Relaxed structures from a DFT study of gaseous In(NH2)3; name: triamidoindium

They can include metastable forms and fragments. An ion may have rearranged or come apart. Learned potentials proposed many of the starting structures.

The neutral form of In(NH2)3 (6 H, 1 In and 3 N atoms, singlet), relaxed in ωB97X-D3(BJ):
10
pbc="F F F"
In -0.005 -0.048 -0.048
N 1.98 -0.056 -0.409
H 2.599 -0.429 0.295
H 2.399 0.764 -0.822
N -1.219 1.09 -1.19
H -0.841 1.923 -1.615
H -2.154 1.276 -0.863
N -0.802 -1.427 1.189
H -1.734 -1.276 1.546
H -0.224 -1.818 1.917

The cation of In(NH2)3 (6 H, 1 In and 3 N atoms, charge +1, doublet), relaxed in ωB97X-D3(BJ):
10
pbc="F F F"
In 0.328 -0.303 0.313
N 2.053 0.104 -0.517
H 2.895 -0.251 -0.088
H 2.211 1.036 -0.872
N -1.051 1.045 -0.942
H -0.753 1.736 -1.634
H -2.074 1.002 -0.946
N -1.025 -1.388 1.225
H -1.869 -0.93 1.539
H -0.716 -2.051 1.922

The anion of In(NH2)3 (6 H, 1 In and 3 N atoms, charge -1, doublet), relaxed in ωB97X-D3(BJ):
10
pbc="F F F"
In 0.033 -0.293 -0.542
N 0.664 -1.523 1.085
H -0.161 -1.857 1.577
H 1.148 -2.356 0.764
N -1.95 0.345 -0.073
H -2.639 -0.088 -0.68
H -2.018 1.344 -0.249
N 1.259 1.454 -0.48
H 1.542 1.75 -1.41
H 2.121 1.225 0.009
